Relaxed structures: Pm-3m ScAl3(100) on Fd-3m PrMg2(100)

9 cells of ScAl3(100) on 4 of PrMg2(100), with [001] along [011]; the film is strained by +0.4% and +0.4% in the plane and +0.0% along its normal. The learned potential PET-MAD placed the film on the substrate, for up to three pairs of terminations. DFT then relaxed up to 6 Å on each side of the interface, with the rest of the substrate held and the rest of the film rigid, and the same atoms of each slab alone.

The interface (81 Al, 48 Mg, 24 Pr and 27 Sc atoms), relaxed in r2SCAN+rVV10:
180
Lattice="12.2881 0 0 0 12.2881 0 0 0 38.4" pbc="T T F"
Mg 1.541 3.07 7.393
Mg 4.595 3.073 7.392
Mg 7.685 3.07 7.393
Mg 10.739 3.073 7.392
Mg 1.541 9.214 7.393
Mg 4.595 9.217 7.392
Mg 7.685 9.214 7.393
Mg 10.739 9.217 7.392
Pr 3.062 6.139 8.434
Pr 9.206 6.139 8.434
Pr 3.062 12.283 8.434
Pr 9.206 12.283 8.434
Mg 6.138 1.518 9.462
Mg 12.283 1.518 9.462
Mg 6.142 4.627 9.463
Mg 12.286 4.627 9.463
Mg 6.138 7.661 9.462
Mg 12.283 7.661 9.462
Mg 6.142 10.771 9.463
Mg 12.286 10.771 9.463
Pr 3.066 3.075 10.432
Pr 9.21 3.075 10.432
Pr 3.066 9.219 10.432
Pr 9.21 9.219 10.432
Mg 1.537 0.002 11.634
Mg 7.681 0.002 11.634
Mg 1.537 6.146 11.634
Mg 4.606 6.142 11.639
Mg 7.681 6.146 11.634
Mg 10.75 6.142 11.639
Mg 4.606 12.286 11.639
Mg 10.75 12.286 11.639
Pr 0 3.072 12.726
Pr 6.144 3.072 12.726
Pr 0 9.216 12.726
Pr 6.144 9.216 12.726
Mg 3.072 1.536 13.812
Mg 9.216 1.536 13.812
Mg 3.072 4.608 13.812
Mg 9.216 4.608 13.812
Mg 3.072 7.68 13.812
Mg 9.216 7.68 13.812
Mg 3.072 10.752 13.812
Mg 9.216 10.752 13.812
Pr 6.229 0 15.083
Pr 12.208 0.001 15.085
Pr 0.085 6.144 15.127
Pr 6.076 6.144 15.122
Mg 7.594 3.06 15.887
Mg 10.849 3.061 15.869
Mg 7.595 9.229 15.887
Mg 10.849 9.228 15.868
Mg 1.523 3.117 15.985
Mg 4.631 3.123 15.979
Mg 1.522 9.172 15.983
Mg 4.633 9.165 15.978
Pr 3.097 12.286 16.659
Pr 9.239 6.147 16.829
Pr 9.218 0.003 17.85
Mg 12.19 1.492 18.328
Pr 3.08 6.143 18.265
Mg 12.196 10.803 18.324
Mg 6.28 1.515 18.374
Mg 0.161 4.574 18.437
Mg 6.026 4.594 18.404
Mg 0.162 7.717 18.438
Mg 6.027 7.694 18.403
Mg 6.277 10.777 18.371
Pr 9.237 3.579 18.529
Pr 9.238 8.714 18.531
Pr 3.076 2.235 18.745
Pr 3.076 10.047 18.744
Al 9.197 6.143 20.651
Al 7.155 12.285 20.83
Al 11.235 12.285 20.797
Al 3.052 4.228 20.939
Al 0.94 6.142 20.871
Al 5.179 6.142 20.851
Al 3.052 8.056 20.939
Al 3.053 12.285 20.911
Al 9.191 1.88 20.954
Al 0.931 2.084 20.955
Al 5.174 2.071 20.976
Al 7.246 4.048 20.953
Al 11.161 4.071 20.971
Al 7.246 8.235 20.954
Al 11.161 8.212 20.973
Al 0.93 10.199 20.953
Al 5.175 10.212 20.975
Al 9.191 10.404 20.96
Al 0.987 4.114 22.929
Al 5.124 4.113 22.923
Al 9.198 4.091 22.943
Al 0.987 8.169 22.929
Al 5.124 8.171 22.924
Al 9.198 8.192 22.945
Al 1.004 12.286 22.937
Sc 3.052 2.065 22.98
Sc 3.059 6.142 23.034
Sc 7.175 6.141 23.028
Sc 11.221 6.141 23.042
Sc 3.052 10.218 22.98
Al 5.099 12.286 22.954
Al 9.199 12.287 22.951
Sc 7.157 2.039 23.068
Sc 11.24 2.04 23.062
Sc 7.157 10.245 23.069
Sc 11.24 10.244 23.063
Al 1.017 2.042 25.048
Al 3.054 4.091 25.044
Al 1.004 6.142 25.046
Al 5.107 6.142 25.045
Al 3.054 8.192 25.044
Al 1.017 10.242 25.048
Al 3.052 12.286 25.034
Al 5.089 2.043 25.051
Al 9.199 2.062 25.065
Al 7.138 4.099 25.059
Al 11.257 4.097 25.062
Al 9.196 6.142 25.052
Al 7.138 8.184 25.06
Al 11.257 8.186 25.062
Al 5.089 10.241 25.051
Al 9.199 10.223 25.065
Al 7.143 12.286 25.056
Al 11.254 12.286 25.052
Al 1.006 -0.001 27.106
Al 5.102 -0.001 27.106
Al 9.198 -0.001 27.106
Sc 3.054 2.045 27.098
Sc 7.15 2.045 27.098
Sc 11.246 2.045 27.098
Al 1.006 4.095 27.106
Al 5.102 4.095 27.106
Al 9.198 4.095 27.106
Sc 3.054 6.141 27.098
Sc 7.15 6.141 27.098
Sc 11.246 6.141 27.098
Al 1.006 8.191 27.106
Al 5.102 8.191 27.106
Al 9.198 8.191 27.106
Sc 3.054 10.237 27.098
Sc 7.15 10.237 27.098
Sc 11.246 10.237 27.098
Al 3.054 -0.001 29.169
Al 7.15 -0.001 29.169
Al 11.246 -0.001 29.169
Al 1.008 2.05 29.169
Al 5.103 2.05 29.169
Al 9.2 2.05 29.169
Al 3.054 4.095 29.169
Al 7.15 4.095 29.169
Al 11.246 4.095 29.169
Al 1.008 6.146 29.169
Al 5.103 6.146 29.169
Al 9.2 6.146 29.169
Al 3.054 8.191 29.169
Al 7.15 8.191 29.169
Al 11.246 8.191 29.169
Al 1.008 10.242 29.169
Al 5.103 10.242 29.169
Al 9.2 10.242 29.169
Al 1.006 0.001 31.196
Al 5.102 0.001 31.196
Al 9.198 0.001 31.196
Sc 3.054 2.047 31.172
Sc 7.15 2.047 31.172
Sc 11.246 2.047 31.172
Al 1.006 4.097 31.196
Al 5.102 4.097 31.196
Al 9.198 4.097 31.196
Sc 3.054 6.143 31.172
Sc 7.15 6.143 31.172
Sc 11.246 6.143 31.172
Al 1.006 8.193 31.196
Al 5.102 8.193 31.196
Al 9.198 8.193 31.196
Sc 3.054 10.239 31.172
Sc 7.15 10.239 31.172
Sc 11.246 10.239 31.172

The strained slab of Pm-3m ScAl3(100) alone (81 Al and 27 Sc atoms), relaxed in r2SCAN+rVV10:
108
Lattice="12.2881 0 0 0 12.2881 0 0 0 24" pbc="T T F"
Al 2.749 0 6.878
Al 6.845 0 6.878
Al 10.941 0 6.878
Al 0.701 2.049 6.878
Al 4.797 2.048 6.878
Al 8.893 2.049 6.878
Al 2.749 4.096 6.878
Al 6.845 4.096 6.878
Al 10.941 4.096 6.878
Al 0.701 6.144 6.878
Al 4.797 6.145 6.878
Al 8.893 6.144 6.878
Al 2.749 8.192 6.877
Al 6.844 8.192 6.878
Al 10.941 8.192 6.878
Al 0.701 10.241 6.878
Al 4.797 10.24 6.877
Al 8.893 10.241 6.878
Al 0.701 0 8.908
Al 4.797 0 8.908
Al 8.893 0 8.908
Al 0.701 4.096 8.908
Al 4.797 4.096 8.909
Al 8.893 4.096 8.908
Al 0.701 8.192 8.908
Al 4.797 8.192 8.908
Al 8.893 8.192 8.908
Sc 2.749 2.048 8.957
Sc 6.845 2.048 8.957
Sc 10.941 2.048 8.957
Sc 2.749 6.144 8.957
Sc 6.845 6.144 8.957
Sc 10.941 6.144 8.957
Sc 2.749 10.24 8.957
Sc 6.845 10.24 8.957
Sc 10.941 10.24 8.957
Al 2.749 0 10.982
Al 6.845 0 10.982
Al 10.941 0 10.982
Al 0.701 2.049 10.982
Al 4.797 2.049 10.982
Al 8.893 2.049 10.982
Al 2.749 4.096 10.982
Al 6.845 4.096 10.982
Al 10.941 4.096 10.982
Al 0.701 6.144 10.982
Al 4.797 6.145 10.982
Al 8.893 6.144 10.982
Al 2.749 8.192 10.982
Al 6.845 8.192 10.982
Al 10.941 8.192 10.982
Al 0.701 10.241 10.982
Al 4.797 10.241 10.982
Al 8.893 10.241 10.982
Al 0.701 0.001 13.035
Al 4.798 0.001 13.035
Al 8.893 0.001 13.035
Sc 2.749 2.048 13.027
Sc 6.845 2.048 13.027
Sc 10.941 2.048 13.027
Al 0.701 4.097 13.035
Al 4.798 4.097 13.035
Al 8.893 4.097 13.035
Sc 2.749 6.144 13.027
Sc 6.845 6.144 13.027
Sc 10.941 6.144 13.027
Al 0.701 8.193 13.035
Al 4.798 8.193 13.035
Al 8.893 8.193 13.035
Sc 2.749 10.24 13.027
Sc 6.845 10.24 13.027
Sc 10.941 10.24 13.027
Al 2.75 0.001 15.099
Al 6.846 0.001 15.099
Al 10.942 0.001 15.099
Al 0.703 2.052 15.098
Al 4.799 2.052 15.098
Al 8.895 2.052 15.098
Al 2.75 4.097 15.099
Al 6.846 4.097 15.099
Al 10.942 4.097 15.099
Al 0.703 6.148 15.098
Al 4.799 6.148 15.098
Al 8.895 6.148 15.098
Al 2.75 8.194 15.099
Al 6.846 8.194 15.099
Al 10.942 8.194 15.099
Al 0.703 10.244 15.098
Al 4.799 10.244 15.098
Al 8.895 10.244 15.098
Al 0.701 0.003 17.125
Al 4.797 0.003 17.125
Al 8.893 0.003 17.125
Sc 2.749 2.049 17.101
Sc 6.845 2.049 17.101
Sc 10.941 2.049 17.101
Al 0.701 4.099 17.125
Al 4.797 4.099 17.125
Al 8.893 4.099 17.125
Sc 2.749 6.145 17.101
Sc 6.845 6.145 17.101
Sc 10.941 6.145 17.101
Al 0.701 8.195 17.125
Al 4.797 8.195 17.125
Al 8.893 8.195 17.125
Sc 2.749 10.241 17.101
Sc 6.845 10.241 17.101
Sc 10.941 10.241 17.101

The interface (81 Al, 48 Mg, 24 Pr and 27 Sc atoms), relaxed in r2SCAN+rVV10:
180
Lattice="12.2881 0 0 0 12.2881 0 0 0 38.4" pbc="T T F"
Pr 0.006 6.138 7.228
Pr 6.15 6.138 7.228
Pr 0.006 12.283 7.228
Pr 6.15 12.283 7.228
Mg 1.548 3.069 7.995
Mg 4.587 3.068 7.999
Mg 7.693 3.069 7.995
Mg 10.731 3.068 7.999
Mg 1.548 9.213 7.995
Mg 4.587 9.212 7.999
Mg 7.693 9.213 7.995
Mg 10.731 9.212 7.999
Pr 3.071 6.138 9.058
Pr 9.215 6.138 9.058
Pr 3.071 12.282 9.058
Pr 9.215 12.282 9.058
Mg 0.001 1.532 10.205
Mg 6.145 1.532 10.205
Mg 0.004 4.61 10.207
Mg 6.148 4.61 10.207
Mg 0.001 7.677 10.205
Mg 6.145 7.677 10.205
Mg 0.004 10.754 10.207
Mg 6.148 10.754 10.207
Pr 3.069 3.075 11.289
Pr 9.213 3.075 11.289
Pr 3.069 9.219 11.289
Pr 9.213 9.219 11.289
Mg 1.536 0 12.378
Mg 4.608 0 12.378
Mg 7.68 0 12.378
Mg 10.752 0 12.378
Mg 1.536 6.144 12.378
Mg 4.608 6.144 12.378
Mg 7.68 6.144 12.378
Mg 10.752 6.144 12.378
Pr 0 3.072 13.464
Pr 6.144 3.072 13.464
Pr 0 9.216 13.464
Pr 6.144 9.216 13.464
Mg 3.075 1.49 14.576
Mg 9.218 1.55 14.618
Mg 9.218 4.603 14.618
Mg 3.075 4.663 14.577
Mg 9.219 7.633 14.567
Mg 3.073 7.711 14.603
Mg 3.073 10.73 14.604
Mg 9.219 10.807 14.567
Pr 6.165 0.041 15.669
Pr 12.273 0.038 15.669
Pr 6.165 6.117 15.669
Pr 12.272 6.12 15.669
Mg 1.566 3.078 16.625
Mg 4.583 3.08 16.635
Mg 7.721 9.223 16.62
Mg 10.715 9.223 16.633
Mg 7.573 3.081 16.715
Mg 10.871 3.081 16.71
Mg 1.382 9.224 16.723
Mg 4.774 9.225 16.719
Pr 3.087 6.723 18.044
Pr 3.087 11.729 18.043
Pr 9.232 0.739 18.434
Pr 9.232 5.43 18.431
Mg 11.815 7.548 18.786
Mg 6.647 7.551 18.783
Mg 6.649 10.903 18.781
Mg 11.814 10.906 18.784
Mg 0.569 1.412 18.863
Mg 5.606 1.411 18.866
Mg 0.564 4.751 18.859
Mg 5.61 4.755 18.863
Al 3.093 9.23 20.563
Al 3.092 1.112 20.849
Al 9.237 3.087 20.785
Al 3.092 5.061 20.851
Al 1.243 7.157 20.935
Al 4.94 7.154 20.936
Al 9.238 7.343 20.932
Al 9.238 11.118 20.933
Al 1.243 11.305 20.934
Al 4.941 11.307 20.935
Al 7.252 0.93 21.001
Al 11.22 0.93 21.001
Al 7.252 5.244 21.001
Al 11.22 5.245 21
Al 7.16 9.23 21.046
Al 11.319 9.23 21.048
Al 1.006 3.087 21.074
Al 5.179 3.087 21.076
Al 3.093 3.087 22.938
Sc 9.237 1.025 23.04
Al 7.221 3.088 22.981
Al 11.253 3.088 22.98
Sc 9.237 5.15 23.04
Al 3.093 7.167 22.991
Al 7.179 7.199 22.997
Al 11.296 7.2 22.997
Al 3.093 11.296 22.99
Al 7.18 11.263 22.997
Al 11.295 11.263 22.997
Sc 1.032 1.034 23.067
Sc 5.154 1.034 23.067
Sc 1.033 5.141 23.068
Sc 5.154 5.141 23.068
Sc 1.089 9.232 23.061
Sc 5.099 9.232 23.059
Sc 9.237 9.231 23.105
Al 3.093 1.033 25.075
Al 7.2 1.046 25.087
Al 11.275 1.046 25.087
Al 1.038 3.087 25.082
Al 5.149 3.087 25.082
Al 9.238 3.088 25.078
Al 3.093 5.143 25.075
Al 7.2 5.13 25.087
Al 11.275 5.13 25.087
Al 1.039 7.184 25.085
Al 5.148 7.184 25.085
Al 9.238 7.18 25.089
Al 3.094 9.232 25.077
Al 7.18 9.232 25.093
Al 11.295 9.232 25.093
Al 1.039 11.28 25.085
Al 5.148 11.28 25.084
Al 9.238 11.283 25.089
Sc 1.045 1.039 27.131
Sc 5.141 1.039 27.131
Sc 9.237 1.039 27.131
Al 3.094 3.089 27.14
Al 7.19 3.089 27.14
Al 11.286 3.089 27.14
Sc 1.045 5.135 27.131
Sc 5.141 5.135 27.131
Sc 9.237 5.135 27.131
Al 3.094 7.185 27.14
Al 7.19 7.185 27.14
Al 11.286 7.185 27.14
Sc 1.045 9.231 27.131
Sc 5.141 9.231 27.131
Sc 9.237 9.231 27.131
Al 3.094 11.281 27.14
Al 7.19 11.281 27.14
Al 11.286 11.281 27.14
Al 3.095 1.044 29.203
Al 7.191 1.044 29.203
Al 11.287 1.044 29.203
Al 1.046 3.089 29.203
Al 5.142 3.089 29.203
Al 9.238 3.089 29.203
Al 3.095 5.14 29.203
Al 7.191 5.14 29.203
Al 11.287 5.14 29.203
Al 1.046 7.185 29.203
Al 5.142 7.185 29.203
Al 9.238 7.185 29.203
Al 3.095 9.236 29.203
Al 7.191 9.236 29.203
Al 11.287 9.236 29.203
Al 1.046 11.281 29.203
Al 5.142 11.281 29.203
Al 9.238 11.281 29.203
Sc 1.046 1.041 31.205
Sc 5.142 1.041 31.205
Sc 9.238 1.041 31.205
Al 3.094 3.091 31.23
Al 7.19 3.091 31.23
Al 11.286 3.091 31.23
Sc 1.046 5.137 31.205
Sc 5.142 5.137 31.205
Sc 9.238 5.137 31.205
Al 3.094 7.187 31.23
Al 7.19 7.187 31.23
Al 11.286 7.187 31.23
Sc 1.046 9.233 31.205
Sc 5.142 9.233 31.205
Sc 9.238 9.233 31.205
Al 3.094 11.283 31.23
Al 7.19 11.283 31.23
Al 11.286 11.283 31.23

The interface (81 Al, 48 Mg, 24 Pr and 27 Sc atoms), relaxed in r2SCAN+rVV10:
180
Lattice="12.2881 0 0 0 12.2881 0 0 0 38.4" pbc="T T F"
Mg 1.847 3.063 7.083
Mg 7.992 3.063 7.083
Mg 1.847 9.207 7.083
Mg 7.992 9.207 7.083
Pr 3.097 6.136 8.105
Pr 9.241 6.136 8.105
Pr 3.097 12.28 8.105
Pr 9.241 12.28 8.105
Mg 0.009 1.538 9.018
Mg 6.153 1.538 9.018
Mg 0.01 4.601 9.018
Mg 6.154 4.601 9.018
Mg 0.009 7.682 9.018
Mg 6.153 7.682 9.018
Mg 0.01 10.745 9.018
Mg 6.154 10.745 9.018
Pr 3.037 3.074 10.084
Pr 9.181 3.074 10.084
Pr 3.037 9.218 10.084
Pr 9.181 9.218 10.084
Mg 1.535 0 11.233
Mg 4.614 -0.001 11.225
Mg 7.679 0 11.233
Mg 10.758 -0.001 11.225
Mg 1.535 6.144 11.233
Mg 4.614 6.143 11.225
Mg 7.679 6.144 11.233
Mg 10.758 6.143 11.225
Pr 6.14 3.071 12.346
Pr 12.284 3.071 12.346
Pr 6.14 9.215 12.346
Pr 12.284 9.215 12.346
Mg 3.072 1.536 13.397
Mg 9.216 1.536 13.397
Mg 3.072 4.608 13.397
Mg 9.216 4.608 13.397
Mg 3.072 7.68 13.397
Mg 9.216 7.68 13.397
Mg 3.072 10.752 13.397
Mg 9.216 10.752 13.397
Pr 6.195 6.165 14.548
Pr 0.008 12.271 14.528
Pr 0.034 6.097 14.671
Pr 6.135 0.039 14.837
Mg 4.669 3.099 15.472
Mg 4.664 9.247 15.537
Mg 10.835 3.085 15.571
Mg 10.811 9.175 15.612
Mg 1.506 9.112 15.671
Mg 7.704 9.332 15.699
Mg 7.752 3.035 15.797
Mg 1.6 3.064 15.811
Pr 9.415 0.013 16.332
Pr 3.117 6.128 16.306
Pr 9.11 6.241 16.334
Pr 2.8 12.155 16.372
Mg 6.081 4.617 17.733
Mg 6.126 7.809 17.783
Mg 12.252 1.515 17.912
Mg 12.245 10.543 18.043
Mg 0.23 7.125 18.215
Mg 6.473 11.21 18.256
Pr 4.118 1.937 18.516
Pr 3.398 9.653 18.642
Mg 7.606 1.938 18.848
Pr 10.198 4.138 18.805
Mg 1.556 4.191 18.942
Pr 9.524 8.728 18.852
Mg 3.966 6.192 19.301
Mg 7.81 6.147 19.41
Mg 9.978 12.245 19.415
Mg 1.783 12.274 19.535
Al 12.024 8.293 21.075
Al 5.823 10.162 21.122
Al 5.825 2.047 21.21
Al 9.925 2.101 21.244
Al 1.887 2.157 21.216
Al 7.845 4.033 21.212
Al 3.86 4.059 21.19
Al 1.752 6.219 21.199
Al 10.029 6.258 21.16
Al 3.961 12.233 21.177
Al 7.785 12.233 21.232
Al 12.07 4.118 21.258
Al 7.773 8.216 21.345
Al 1.817 10.215 21.332
Al 12.002 0.075 21.368
Al 5.85 6.118 21.393
Al 3.903 8.199 21.353
Al 9.944 10.29 21.398
Al 12.014 6.181 23.249
Sc 1.79 0.04 23.347
Al 3.827 2.059 23.299
Al 7.896 2.065 23.258
Al 12.017 2.097 23.293
Sc 9.968 4.137 23.304
Al 3.814 6.147 23.278
Al 7.915 6.148 23.283
Sc 1.763 8.207 23.344
Sc 9.959 8.205 23.34
Al 3.83 10.257 23.306
Al 7.89 10.255 23.319
Al 12.017 10.267 23.283
Sc 5.856 0.001 23.37
Sc 9.945 0.051 23.35
Sc 1.778 4.12 23.355
Sc 5.862 4.08 23.398
Sc 5.861 8.206 23.443
Al 3.813 0.019 25.388
Al 7.913 0.024 25.383
Al 12.011 0.022 25.381
Al 1.763 2.07 25.381
Al 5.868 2.059 25.393
Al 9.965 2.081 25.375
Al 3.811 4.101 25.389
Al 7.926 4.113 25.379
Al 12.004 4.126 25.377
Al 5.868 6.147 25.4
Al 1.759 6.164 25.377
Al 9.963 6.163 25.375
Al 3.804 8.207 25.401
Al 7.923 8.198 25.401
Al 12.004 8.213 25.371
Al 1.77 10.262 25.384
Al 5.86 10.263 25.401
Al 9.958 10.262 25.382
Sc 1.767 0.019 27.433
Sc 5.863 0.019 27.433
Sc 9.959 0.019 27.433
Al 3.816 2.068 27.441
Al 7.912 2.068 27.441
Al 12.008 2.068 27.441
Sc 1.767 4.115 27.433
Sc 5.863 4.115 27.433
Sc 9.959 4.115 27.433
Al 3.816 6.164 27.441
Al 7.912 6.164 27.441
Al 12.008 6.164 27.441
Sc 1.767 8.211 27.433
Sc 5.863 8.211 27.433
Sc 9.959 8.211 27.433
Al 3.816 10.26 27.441
Al 7.912 10.26 27.441
Al 12.008 10.26 27.441
Al 3.817 0.023 29.504
Al 7.913 0.023 29.504
Al 12.009 0.023 29.504
Al 1.768 2.068 29.504
Al 5.864 2.068 29.504
Al 9.96 2.068 29.504
Al 3.817 4.119 29.504
Al 7.913 4.119 29.504
Al 12.009 4.119 29.504
Al 1.768 6.164 29.504
Al 5.864 6.164 29.504
Al 9.96 6.164 29.504
Al 3.817 8.215 29.504
Al 7.913 8.215 29.504
Al 12.009 8.215 29.504
Al 1.768 10.261 29.504
Al 5.864 10.261 29.504
Al 9.96 10.261 29.504
Sc 1.768 0.02 31.506
Sc 5.864 0.02 31.506
Sc 9.96 0.02 31.506
Al 3.816 2.07 31.531
Al 7.912 2.07 31.531
Al 12.008 2.07 31.531
Sc 1.768 4.116 31.506
Sc 5.864 4.116 31.506
Sc 9.96 4.116 31.506
Al 3.816 6.166 31.531
Al 7.912 6.166 31.531
Al 12.008 6.166 31.531
Sc 1.768 8.212 31.506
Sc 5.864 8.212 31.506
Sc 9.96 8.212 31.506
Al 3.816 10.262 31.531
Al 7.912 10.262 31.531
Al 12.008 10.262 31.531
